Relaxed point defects in Hf7TiO16 (P1)

Each is one defect in a periodic cell, named by the atoms that it adds and removes. Nearby atoms may have rearranged, and its site needn't be the most stable one. Unless it was free, the lattice is the bulk crystal's, which may come from another functional.

Hf in place of one O atom (Hf29O63Ti4, charge +2), loosely relaxed in r2SCAN:
96
Lattice="-7.1295 7.116 0.0012 0.0535 -0.0735 -10.4872 -10.5292 -3.6104 -5.2459" pbc="T T T"
O -10.389 -1.517 -14.552
O -14.334 1.662 -14.463
O -16.259 3.253 -14.184
O -12.613 -0.182 -14.005
O -13.066 3.644 -13.775
Hf -8.745 -2.1 -13.172
Hf -12.668 1.782 -13.131
Hf -10.632 -0.027 -12.887
Hf -5.222 -1.831 -12.765
Hf -8.682 1.867 -12.834
O -7.151 -1.318 -12.206
O -10.793 2.148 -12.223
O -10.589 -2.071 -12.136
O -10.54 5.291 -11.758
O -14.127 1.648 -11.748
O -6.975 1.72 -11.702
O -15.805 3.524 -11.555
O -5.135 -0.026 -11.476
O -8.764 3.547 -11.515
O -12.149 -0.144 -11.347
O -9.202 0.315 -11.101
O -12.59 3.877 -11.148
O -2.059 0.478 -11
Hf -10.569 -3.566 -10.576
Hf -7.031 -0.098 -10.501
Hf -10.629 3.48 -10.513
Hf -3.671 3.526 -10.42
Ti -3.628 -0.192 -10.146
Hf -14.289 3.362 -10.144
Hf -7.215 3.398 -10.132
Ti -10.713 -0.035 -9.936
O -7.66 -1.798 -9.616
O -7.763 5.338 -9.623
O -4.06 1.723 -9.525
O -11.247 1.81 -9.514
O -10.723 -1.916 -9.332
O -10.836 5.12 -9.204
O -14.371 1.527 -9.127
O -7.272 1.52 -9.149
O -5.477 -0.273 -8.937
O -16.141 3.334 -8.914
O -9.069 3.302 -8.865
O -12.575 -0.199 -8.818
O -2.373 -0.04 -8.512
O -5.886 3.546 -8.462
O -13.015 3.566 -8.456
O -9.451 0.038 -8.388
Hf -8.935 -1.933 -7.92
Hf -5.45 1.549 -7.9
Hf -9.007 5.151 -7.903
Hf -12.563 1.636 -7.833
Hf -5.295 -1.848 -7.572
Hf -5.457 5.289 -7.559
Hf -8.75 1.737 -7.52
Hf -2.079 1.659 -7.54
O -7.208 -1.312 -7.015
O -7.346 5.78 -6.978
O -3.862 2.306 -6.866
O -10.798 1.987 -6.778
O -10.652 -1.789 -6.68
O -6.952 1.726 -6.555
O -14.156 1.829 -6.526
O -10.597 5.214 -6.526
O -12.497 0.024 -6.294
O -5.168 -0.027 -6.307
O -15.86 3.651 -6.26
O -8.748 3.499 -6.211
O -8.9 0.4 -5.867
O -2.049 0.433 -5.829
O -12.624 3.879 -5.812
O -5.659 4.047 -5.727
Hf -10.738 0.019 -5.408
Hf -10.599 -3.534 -5.259
Hf -7.013 -0.034 -5.266
Hf -10.566 3.478 -5.206
Hf -3.554 3.519 -5.181
Ti -14.276 3.494 -5.004
Hf -3.685 -0.189 -4.887
Ti -7.196 3.583 -4.836
O -7.641 -1.793 -4.422
O -7.748 5.408 -4.372
O -4.142 1.813 -4.275
O -10.944 1.624 -4.159
O -7.315 1.625 -3.933
O -10.869 5.1 -3.892
O -5.51 -0.191 -3.653
O -9.051 3.454 -3.657
O -2.429 0.036 -3.184
O -6.106 3.638 -3.15
Hf -5.495 1.66 -2.641
Hf -9.005 5.251 -2.612
Hf -2.007 1.774 -2.321
Hf -5.423 5.377 -2.279
O -3.893 2.351 -1.686
O -7.358 5.952 -1.69
O -5.622 4.112 -0.563

Hf in place of one O atom (Hf29O63Ti4, charge +4), loosely relaxed in r2SCAN:
96
Lattice="-7.1295 7.116 0.0012 0.0535 -0.0735 -10.4872 -10.5292 -3.6104 -5.2459" pbc="T T T"
O -14.069 1.589 -14.733
O -10.584 -2.088 -14.415
O -12.497 -0.332 -14.22
O -12.964 3.568 -13.655
O -9.44 -0.06 -13.638
Hf -12.493 1.547 -13.169
Hf -8.89 -2.002 -13.012
Hf -12.27 -1.865 -12.805
Hf -8.932 1.677 -12.82
Hf -5.208 -1.833 -12.745
O -10.847 2.305 -12.255
O -7.21 -1.349 -12.14
O -10.506 -1.906 -11.811
O -14.087 1.67 -11.844
O -7.091 1.66 -11.779
O -10.512 5.33 -11.788
O -12.163 -0.016 -11.549
O -5.171 -0.007 -11.484
O -8.804 3.524 -11.535
O -15.913 3.508 -11.372
O -9.138 0.451 -11.001
O -5.565 3.717 -11.038
O -12.596 4.065 -11.032
Hf -14.029 -0.096 -10.518
Hf -7.064 -0.078 -10.487
Hf -0.592 0.087 -10.477
Hf -10.668 3.537 -10.522
Hf -7.349 3.172 -10.201
Ti -3.795 -0.132 -10.123
Ti -10.714 0.019 -10.132
Hf -14.285 3.499 -10.101
Hf -5.478 5.394 -9.954
O -4.153 1.711 -9.602
O -11.271 1.813 -9.625
O -7.527 5.327 -9.581
O -7.698 -1.698 -9.529
O -10.78 -1.783 -9.259
O -14.454 1.597 -9.307
O -10.829 5.209 -9.177
O -7.285 1.507 -9.093
O -12.604 -0.133 -8.954
O -5.478 -0.21 -8.903
O -9.051 3.372 -8.902
O -2.118 0.012 -8.747
O -16.152 3.497 -8.711
O -5.875 3.708 -8.451
O -9.564 0.132 -8.441
O -13.036 3.589 -8.407
Hf -8.996 -1.732 -7.856
Hf -12.553 1.649 -7.866
Hf -5.399 1.673 -7.85
Hf -9.019 5.203 -7.891
Hf -5.293 -1.812 -7.559
Hf -8.885 1.782 -7.503
Hf -5.556 5.258 -7.052
O -10.832 2.331 -6.967
O -3.698 2.29 -7.006
O -7.245 -1.377 -6.907
O -14.312 1.553 -6.76
O -7.45 5.877 -6.84
O -10.649 -1.93 -6.595
O -10.569 5.343 -6.556
O -7.037 1.759 -6.539
O -12.211 0.037 -6.365
O -5.204 0.045 -6.317
O -8.727 3.568 -6.204
O -9.027 0.351 -5.9
O -2.056 0.488 -5.932
O -12.582 4.068 -5.775
O -5.612 3.759 -5.707
O -15.88 3.546 -5.628
Hf -7.038 0.017 -5.301
Hf -10.585 3.522 -5.231
Hf -0.189 0.079 -5.115
Hf -3.669 -0.152 -4.931
Hf -10.678 -0.133 -4.905
Ti -7.255 3.324 -4.845
Ti -14.074 3.836 -4.737
O -11.148 1.795 -4.331
O -4.072 1.776 -4.314
O -7.637 -1.669 -4.224
O -7.452 5.288 -4.237
O -7.327 1.563 -3.951
O -10.787 5.149 -3.888
O -5.482 -0.202 -3.657
O -9.014 3.363 -3.668
O -2.076 0.001 -3.4
O -6.076 3.488 -3.198
Hf -5.484 1.63 -2.639
Hf -8.955 5.175 -2.65
Hf -5.528 5.279 -2.59
Hf -1.883 1.826 -2.505
O -3.793 2.348 -1.855
O -7.313 5.856 -1.588
O -2.388 0.636 -0.74
Hf -3.464 3.423 -0.153

Hf in place of one O atom (Hf29O63Ti4, charge +6), loosely relaxed in r2SCAN:
96
Lattice="-7.1295 7.116 0.0012 0.0535 -0.0735 -10.4872 -10.5292 -3.6104 -5.2459" pbc="T T T"
O -14.185 1.593 -14.439
O -16.196 3.197 -14.308
O -12.044 -0.299 -13.878
O -9.258 -0.036 -13.75
O -13.446 3.865 -13.739
Hf -8.559 -2.197 -13.262
Hf -12.661 2.161 -13.106
Hf -5.221 -1.709 -12.761
O -10.56 -2.146 -12.56
Hf -10.651 -0.127 -12.309
O -10.725 1.943 -12.265
O -7.168 -1.295 -12.164
O -14.069 1.558 -11.786
O -7.077 1.629 -11.769
O -10.543 5.279 -11.749
O -15.769 3.499 -11.634
O -8.794 3.484 -11.632
O -5.134 -0.026 -11.459
O -12.538 3.655 -11.38
O -12.19 -0.426 -11.128
O -2.02 0.337 -10.978
O -9.29 0.056 -10.863
Hf -10.604 3.429 -10.527
Hf -7.053 -0.137 -10.445
Hf -3.787 3.509 -10.448
Ti -3.62 -0.318 -10.171
Hf -14.285 3.319 -10.166
Hf -7.269 3.317 -10.195
O -7.788 5.229 -9.67
O -7.584 -1.855 -9.569
Ti -10.775 -0.115 -9.506
O -11.259 1.756 -9.497
O -3.803 1.746 -9.371
O -10.898 5.05 -9.272
O -10.729 -2.023 -9.195
O -14.337 1.496 -9.127
O -7.306 1.485 -9.133
O -5.42 -0.221 -8.979
O -16.12 3.274 -9.01
O -9.107 3.248 -8.931
O -12.536 -0.22 -8.634
O -5.798 3.513 -8.613
O -2.41 -0.166 -8.546
O -13.001 3.549 -8.498
O -9.491 -0.02 -8.224
Hf -8.957 -2.035 -7.867
Hf -5.479 1.561 -7.899
Hf -9.002 5.091 -7.924
Hf -12.579 1.673 -7.757
Hf -2.256 1.58 -7.694
Hf -5.376 -1.806 -7.626
Hf -5.407 5.226 -7.604
Hf -8.78 1.765 -7.474
O -7.273 -1.202 -7.073
O -7.303 5.746 -7.059
O -3.897 2.317 -6.865
O -10.827 2.011 -6.738
O -10.666 5.261 -6.617
O -14.192 1.789 -6.514
O -6.968 1.841 -6.541
O -10.589 -1.806 -6.378
O -15.842 3.566 -6.385
O -5.218 0.009 -6.318
O -8.769 3.573 -6.31
O -12.486 -0.002 -6.096
O -2.027 0.424 -5.928
O -12.744 3.965 -5.855
O -8.976 0.574 -5.776
O -5.647 4.066 -5.784
Hf -0.055 -0.037 -5.409
Hf -7.081 -0.023 -5.299
Hf -10.623 3.645 -5.31
Hf -3.578 3.496 -5.166
Hf -10.818 0.342 -5.101
Ti -14.337 3.432 -5.099
Ti -7.186 3.524 -4.968
Hf -3.695 -0.098 -4.916
O -7.837 -1.787 -4.608
O -7.791 5.41 -4.459
O -4.181 1.819 -4.281
O -11.388 2.079 -4.253
O -7.265 1.694 -4.012
O -10.938 5.154 -3.905
O -9.091 3.455 -3.764
O -5.591 -0.161 -3.665
O -2.467 0.078 -3.177
O -6.12 3.622 -3.236
Hf -5.491 1.693 -2.654
Hf -9.046 5.267 -2.699
Hf -8.7 1.962 -2.537
Hf -5.409 5.318 -2.396
Hf -1.942 1.735 -2.122
O -7.355 5.886 -1.8
O -3.875 2.301 -1.644
O -5.682 4.033 -0.678
Hf -7.192 6.974 -0.136

Hf in place of one O atom (Hf29O63Ti4, charge +3, atomic moments summing to 0.7 μB), loosely relaxed in r2SCAN:
96
Lattice="-7.1295 7.116 0.0012 0.0535 -0.0735 -10.4872 -10.5292 -3.6104 -5.2459" pbc="T T T"
O -10.313 -1.439 -14.497
O -14.297 1.661 -14.485
O -16.236 3.221 -14.213
O -12.565 -0.177 -13.925
O -13.136 3.683 -13.761
Hf -8.715 -2.169 -13.194
Hf -12.681 1.864 -13.123
Hf -5.223 -1.807 -12.762
Hf -10.634 -0.032 -12.795
Hf -8.637 1.909 -12.802
O -10.59 -2.053 -12.155
O -7.171 -1.29 -12.232
O -10.789 2.114 -12.228
O -14.135 1.635 -11.755
O -10.541 5.301 -11.752
O -6.942 1.756 -11.686
O -15.798 3.526 -11.579
O -5.14 -0.03 -11.467
O -8.765 3.554 -11.523
O -12.189 -0.181 -11.356
O -9.145 0.354 -11.165
O -12.587 3.848 -11.182
O -2.06 0.456 -10.986
Hf -10.569 -3.568 -10.574
Hf -7.061 -0.092 -10.501
Hf -10.633 3.475 -10.5
Hf -3.675 3.519 -10.412
Ti -3.635 -0.213 -10.161
Hf -14.285 3.355 -10.141
Hf -7.207 3.405 -10.134
Ti -10.727 -0.047 -9.915
O -7.651 -1.809 -9.631
O -7.765 5.336 -9.625
O -4.003 1.707 -9.494
O -11.266 1.816 -9.527
O -10.72 -1.935 -9.318
O -10.844 5.114 -9.215
O -14.37 1.521 -9.128
O -7.265 1.532 -9.143
O -5.475 -0.272 -8.949
O -16.138 3.318 -8.935
O -9.071 3.298 -8.87
O -12.586 -0.207 -8.806
O -2.391 -0.073 -8.501
O -5.851 3.535 -8.486
O -13.015 3.565 -8.462
O -9.397 0.029 -8.38
Hf -8.939 -1.936 -7.93
Hf -5.469 1.532 -7.902
Hf -9.007 5.135 -7.891
Hf -12.553 1.634 -7.829
Hf -5.302 -1.841 -7.584
Hf -2.158 1.633 -7.553
Hf -5.46 5.262 -7.556
Hf -8.752 1.731 -7.519
O -7.213 -1.304 -7.02
O -7.337 5.781 -6.99
O -10.794 1.999 -6.785
O -3.898 2.288 -6.85
O -10.647 -1.776 -6.652
O -6.947 1.746 -6.538
O -14.155 1.844 -6.533
O -10.607 5.203 -6.528
O -12.5 0.025 -6.268
O -5.169 -0.033 -6.312
O -15.856 3.651 -6.286
O -8.742 3.514 -6.211
O -8.901 0.442 -5.826
O -2.048 0.435 -5.84
O -12.642 3.886 -5.8
O -5.67 4.056 -5.73
Hf -10.737 0.042 -5.383
Hf -7.009 -0.038 -5.278
Hf -10.561 3.484 -5.21
Hf -3.547 3.514 -5.172
Ti -14.281 3.475 -5.05
Hf -3.689 -0.186 -4.889
Ti -7.2 3.581 -4.851
O -7.652 -1.794 -4.442
O -7.759 5.404 -4.389
O -4.15 1.809 -4.276
O -11.009 1.664 -4.152
O -7.327 1.597 -3.899
O -10.884 5.101 -3.886
O -5.512 -0.186 -3.661
O -9.056 3.45 -3.651
O -2.435 0.043 -3.185
O -6.115 3.63 -3.161
Hf -5.484 1.665 -2.648
Hf -9.015 5.258 -2.62
Hf -1.999 1.78 -2.307
Hf -5.413 5.366 -2.299
O -3.89 2.342 -1.668
O -7.357 5.949 -1.706
O -5.613 4.122 -0.567
Hf -0.069 0.047 -0.04

Hf in place of one O atom (Hf29O63Ti4, charge +5, atomic moments summing to 0.6 μB), loosely relaxed in r2SCAN:
96
Lattice="-7.1295 7.116 0.0012 0.0535 -0.0735 -10.4872 -10.5292 -3.6104 -5.2459" pbc="T T T"
O -14.125 1.607 -14.666
O -10.554 -2.091 -14.401
O -12.499 -0.331 -14.228
O -13.002 3.569 -13.653
O -9.464 -0.022 -13.633
Hf -12.487 1.543 -13.156
Hf -8.909 -1.873 -12.98
Hf -12.281 -1.868 -12.806
Hf -8.924 1.706 -12.804
Hf -5.198 -1.825 -12.749
O -10.849 2.316 -12.256
O -7.197 -1.311 -12.148
O -10.518 -1.887 -11.795
O -14.091 1.664 -11.833
O -7.089 1.664 -11.766
O -10.504 5.334 -11.792
O -12.165 -0.013 -11.553
O -5.156 0 -11.491
O -8.809 3.525 -11.527
O -15.897 3.511 -11.432
O -5.586 3.704 -11.076
O -9.133 0.438 -11.011
O -12.605 4.072 -11.042
Hf -14.013 -0.106 -10.507
Hf -7.04 -0.072 -10.48
Hf -0.572 0.093 -10.475
Hf -10.682 3.547 -10.517
Hf -7.368 3.151 -10.192
Ti -3.779 -0.129 -10.129
Ti -10.714 0.018 -10.13
Hf -14.29 3.494 -10.116
Hf -5.495 5.329 -9.993
O -4.151 1.713 -9.604
O -11.273 1.815 -9.625
O -7.508 5.334 -9.567
O -7.696 -1.7 -9.544
O -10.778 -1.788 -9.264
O -14.446 1.589 -9.296
O -10.826 5.216 -9.182
O -7.289 1.499 -9.076
O -5.474 -0.212 -8.908
O -12.594 -0.131 -8.949
O -9.048 3.377 -8.896
O -2.113 0.019 -8.757
O -16.149 3.492 -8.736
O -5.87 3.702 -8.463
O -9.565 0.137 -8.446
O -13.034 3.589 -8.419
Hf -9 -1.728 -7.878
Hf -12.559 1.657 -7.866
Hf -5.397 1.65 -7.85
Hf -9.021 5.212 -7.892
Hf -5.294 -1.81 -7.577
Hf -8.886 1.783 -7.495
O -10.835 2.332 -6.968
O -3.702 2.285 -7
Hf -5.551 5.193 -7.038
O -7.255 -1.392 -6.902
O -7.426 5.872 -6.862
O -14.342 1.588 -6.718
O -10.642 -1.923 -6.595
O -10.577 5.332 -6.56
O -7.03 1.764 -6.523
O -12.22 0.043 -6.366
O -5.211 0.038 -6.321
O -8.724 3.57 -6.199
O -9.029 0.357 -5.894
O -2.051 0.463 -5.949
O -12.587 4.071 -5.786
O -5.606 3.762 -5.697
O -15.903 3.561 -5.507
Hf -7.043 0.003 -5.3
Hf -10.58 3.523 -5.232
Hf -0.181 0.073 -5.132
Hf -3.669 -0.159 -4.937
Hf -10.687 -0.129 -4.918
Ti -7.274 3.298 -4.836
Ti -14.048 3.826 -4.764
O -11.174 1.803 -4.339
O -4.056 1.768 -4.306
O -7.629 -1.693 -4.202
O -7.437 5.281 -4.241
O -7.341 1.55 -3.941
O -10.793 5.143 -3.887
O -5.483 -0.201 -3.667
O -9.009 3.37 -3.669
O -2.066 -0.006 -3.41
O -6.082 3.468 -3.214
Hf -5.479 1.62 -2.634
Hf -8.948 5.185 -2.648
Hf -5.533 5.262 -2.631
Hf -1.88 1.818 -2.513
O -3.79 2.358 -1.854
O -7.285 5.855 -1.583
O -2.373 0.641 -0.748
Hf -3.465 3.41 -0.153

Ti in place of one O atom (Hf28O63Ti5, charge +2), loosely relaxed in r2SCAN:
96
Lattice="-7.1295 7.116 0.0012 0.0535 -0.0735 -10.4872 -10.5292 -3.6104 -5.2459" pbc="T T T"
O -10.604 -2.113 -14.45
O -14.203 1.44 -14.447
O -12.462 -0.339 -14.186
O -9.415 -0.047 -13.668
O -13.017 3.536 -13.615
Hf -8.848 -2.027 -13.093
Hf -12.464 1.562 -13.142
Hf -5.245 -1.858 -12.777
Hf -8.887 1.679 -12.813
O -7.211 -1.285 -12.195
O -10.812 2.295 -12.249
O -10.483 -1.926 -11.872
O -7.06 1.687 -11.767
O -10.537 5.317 -11.797
O -14.011 1.723 -11.687
O -12.162 -0.038 -11.508
O -5.15 0.01 -11.488
O -8.774 3.544 -11.54
O -15.839 3.519 -11.444
O -5.527 3.838 -11.084
O -9.132 0.451 -11.006
O -12.593 4.074 -11.02
Hf -0.411 0.053 -10.595
Hf -14.028 -0.094 -10.468
Hf -7.022 -0.073 -10.495
Hf -10.64 3.547 -10.519
Hf -7.283 3.259 -10.174
Ti -3.735 -0.146 -10.12
Ti -10.704 0.012 -10.133
Hf -14.251 3.415 -10.101
Ti -5.48 5.402 -9.887
O -7.56 5.353 -9.651
O -7.692 -1.734 -9.602
O -4.181 1.745 -9.602
O -11.275 1.812 -9.631
O -10.774 -1.842 -9.29
O -10.814 5.179 -9.178
O -14.407 1.545 -9.149
O -7.266 1.517 -9.107
O -12.565 -0.152 -8.924
O -5.466 -0.234 -8.901
O -9.039 3.371 -8.908
O -16.135 3.426 -8.77
O -2.264 0.025 -8.596
O -9.544 0.123 -8.454
O -5.937 3.7 -8.47
O -13.027 3.578 -8.419
Hf -8.986 -1.759 -7.947
Hf -5.407 1.629 -7.857
Hf -8.994 5.211 -7.885
Hf -12.527 1.643 -7.832
Hf -1.752 1.726 -7.553
Hf -5.3 -1.842 -7.519
Hf -8.835 1.785 -7.508
Hf -5.407 5.259 -7.184
O -7.276 -1.332 -6.97
O -10.801 2.31 -6.992
O -3.726 2.32 -6.982
O -7.339 5.875 -6.949
O -10.616 -1.845 -6.642
O -14.2 1.726 -6.55
O -7.005 1.779 -6.531
O -10.562 5.348 -6.547
O -12.234 0.041 -6.328
O -5.229 0.02 -6.298
O -8.733 3.577 -6.238
O -9.029 0.427 -5.869
O -2.023 0.481 -5.877
O -16.033 3.433 -5.779
O -12.604 4.009 -5.809
O -5.609 3.895 -5.688
Hf -7.075 -0.043 -5.257
Hf -10.634 3.513 -5.262
Hf -0.098 0.051 -5.213
Hf -3.675 -0.158 -4.919
Hf -10.679 -0.15 -4.909
Ti -7.258 3.399 -4.866
Ti -14.22 3.539 -4.79
O -7.679 5.322 -4.38
O -7.703 -1.76 -4.314
O -11.217 1.793 -4.349
O -4.129 1.802 -4.325
O -7.287 1.6 -3.954
O -10.848 5.123 -3.912
O -5.508 -0.195 -3.654
O -9.056 3.327 -3.688
O -2.294 0.027 -3.293
O -6.104 3.592 -3.162
Hf -9.016 5.161 -2.687
Hf -5.492 1.665 -2.648
Hf -1.897 1.814 -2.463
Hf -5.457 5.317 -2.403
O -3.801 2.406 -1.838
O -7.394 5.894 -1.754
O -2.316 0.666 -0.663
Hf -3.484 3.453 -0.075

Ti in place of one O atom (Hf28O63Ti5, charge +4, atomic moments summing to 1.8 μB), loosely relaxed in r2SCAN:
96
Lattice="-7.1295 7.116 0.0012 0.0535 -0.0735 -10.4872 -10.5292 -3.6104 -5.2459" pbc="T T T"
O -14.225 1.578 -14.442
O -16.231 3.246 -14.272
O -12.059 -0.23 -13.812
O -13.35 3.794 -13.754
O -9.383 -0.084 -13.725
Hf -8.654 -2.13 -13.228
Hf -12.649 2.052 -13.087
Hf -8.667 1.774 -12.904
Hf -5.214 -1.758 -12.772
O -10.604 -2.09 -12.474
O -7.158 -1.307 -12.205
Ti -10.692 -0.118 -12.196
O -10.755 1.923 -12.248
O -14.133 1.594 -11.774
O -6.991 1.689 -11.757
O -10.539 5.237 -11.769
O -15.806 3.54 -11.611
O -8.795 3.45 -11.597
O -5.129 -0.048 -11.479
O -12.552 3.659 -11.356
O -12.286 -0.369 -11.197
O -9.108 0.264 -11.077
O -1.998 0.368 -10.99
Hf -7.053 -0.116 -10.483
Hf -10.608 3.432 -10.519
Hf -3.736 3.511 -10.485
Hf -14.293 3.326 -10.172
Hf -7.249 3.325 -10.183
Ti -3.602 -0.27 -10.146
Ti -10.796 -0.104 -9.749
O -7.79 5.24 -9.667
O -7.591 -1.84 -9.607
O -11.287 1.79 -9.525
O -3.808 1.776 -9.369
O -10.874 5.067 -9.258
O -10.758 -2.031 -9.214
O -14.351 1.519 -9.138
O -7.276 1.499 -9.15
O -5.418 -0.215 -8.969
O -16.135 3.283 -8.993
O -9.098 3.246 -8.915
O -12.585 -0.223 -8.681
O -5.866 3.533 -8.555
O -2.372 -0.119 -8.524
O -13.012 3.557 -8.495
O -9.439 -0.02 -8.334
Hf -8.968 -1.99 -7.899
Hf -5.492 1.567 -7.894
Hf -9.003 5.104 -7.925
Hf -12.539 1.642 -7.806
Hf -5.366 -1.809 -7.625
Hf -2.232 1.647 -7.646
Hf -5.439 5.254 -7.595
Hf -8.809 1.707 -7.504
O -7.267 -1.222 -7.063
O -7.329 5.779 -7.047
O -3.933 2.333 -6.867
O -10.817 2.031 -6.761
O -10.651 5.264 -6.605
O -14.14 1.771 -6.533
O -6.993 1.782 -6.54
O -10.564 -1.843 -6.441
O -15.82 3.551 -6.359
O -5.214 -0.001 -6.318
O -8.752 3.561 -6.292
O -12.425 -0.037 -6.096
O -2.043 0.45 -5.899
O -8.996 0.536 -5.766
O -12.735 3.99 -5.849
O -5.7 4.06 -5.78
Hf -0.076 -0.017 -5.381
Hf -7.077 -0.032 -5.294
Hf -10.593 3.627 -5.306
Hf -3.616 3.502 -5.155
Ti -14.309 3.45 -5.066
Hf -10.803 0.338 -5.006
Hf -3.69 -0.127 -4.911
Ti -7.212 3.499 -4.924
O -7.815 -1.786 -4.554
O -7.816 5.382 -4.448
O -4.187 1.793 -4.302
O -11.415 2.086 -4.28
O -7.279 1.641 -3.96
O -10.906 5.13 -3.91
O -5.562 -0.197 -3.676
O -9.095 3.371 -3.709
O -2.459 0.047 -3.17
O -6.071 3.613 -3.236
Hf -5.471 1.665 -2.662
Hf -9.041 5.212 -2.689
Hf -5.381 5.325 -2.381
Hf -1.896 1.743 -2.193
O -7.347 5.848 -1.792
O -3.856 2.3 -1.664
O -5.65 4.064 -0.644
Hf -7.188 6.975 -0.15

Ti in place of one O atom (Hf28O63Ti5, charge +6), loosely relaxed in r2SCAN:
96
Lattice="-7.1295 7.116 0.0012 0.0535 -0.0735 -10.4872 -10.5292 -3.6104 -5.2459" pbc="T T T"
O -14.209 1.585 -14.446
O -16.208 3.23 -14.283
O -12.048 -0.212 -13.812
O -9.364 -0.051 -13.719
O -13.375 3.817 -13.75
Hf -8.614 -2.153 -13.238
Hf -12.648 2.074 -13.102
Hf -8.685 1.849 -13.005
Hf -5.22 -1.739 -12.779
O -10.598 -2.073 -12.56
Ti -10.683 -0.145 -12.297
O -10.728 1.846 -12.258
O -7.16 -1.305 -12.173
O -14.098 1.576 -11.779
O -7.098 1.604 -11.766
O -10.547 5.27 -11.752
O -15.799 3.531 -11.619
O -8.821 3.457 -11.617
O -5.125 -0.034 -11.454
O -12.524 3.63 -11.377
O -12.142 -0.359 -11.174
O -9.36 -0.01 -10.986
O -2.012 0.339 -10.985
Hf -10.612 3.437 -10.511
Hf -3.786 3.511 -10.473
Hf -7.007 -0.139 -10.448
Ti -3.6 -0.304 -10.169
Hf -14.291 3.323 -10.177
Hf -7.274 3.315 -10.189
O -7.782 5.23 -9.667
O -7.581 -1.845 -9.578
Ti -10.784 -0.114 -9.565
O -11.239 1.752 -9.491
O -3.791 1.77 -9.364
O -10.877 5.063 -9.268
O -10.75 -2.014 -9.185
O -14.341 1.508 -9.134
O -7.299 1.477 -9.14
O -5.405 -0.211 -8.974
O -16.127 3.284 -8.999
O -9.101 3.249 -8.918
O -12.546 -0.215 -8.664
O -5.826 3.523 -8.595
O -2.392 -0.14 -8.541
O -12.987 3.554 -8.513
O -9.467 -0.015 -8.291
Hf -8.956 -2.029 -7.866
Hf -5.47 1.579 -7.893
Hf -8.997 5.106 -7.923
Hf -12.572 1.679 -7.765
Hf -2.228 1.616 -7.69
Hf -5.37 -1.805 -7.621
Hf -5.421 5.245 -7.601
Hf -8.786 1.754 -7.472
O -7.268 -1.211 -7.065
O -7.315 5.775 -7.048
O -3.885 2.341 -6.865
O -10.822 2.009 -6.739
O -10.658 5.278 -6.615
O -14.182 1.77 -6.525
O -6.971 1.834 -6.534
O -10.579 -1.828 -6.408
O -15.827 3.558 -6.364
O -5.213 0.017 -6.32
O -8.764 3.572 -6.304
O -12.464 -0.025 -6.085
O -2.027 0.471 -5.913
O -12.74 3.966 -5.864
O -8.982 0.544 -5.777
O -5.659 4.065 -5.779
Hf -0.073 -0.042 -5.381
Hf -7.07 -0.027 -5.296
Hf -10.613 3.656 -5.314
Hf -3.583 3.508 -5.168
Hf -10.813 0.359 -5.058
Ti -14.321 3.443 -5.066
Ti -7.191 3.497 -4.963
Hf -3.688 -0.091 -4.911
O -7.814 -1.774 -4.561
O -7.802 5.402 -4.452
O -4.19 1.828 -4.288
O -11.38 2.102 -4.259
O -7.284 1.663 -3.998
O -10.919 5.156 -3.909
O -5.568 -0.165 -3.662
O -9.088 3.433 -3.748
O -2.457 0.071 -3.177
O -6.114 3.613 -3.244
Hf -5.499 1.69 -2.653
Hf -9.04 5.255 -2.695
Hf -5.406 5.315 -2.394
Hf -1.928 1.734 -2.142
O -7.349 5.867 -1.79
O -3.869 2.293 -1.657
O -5.688 4.012 -0.686
Hf -7.182 6.976 -0.137
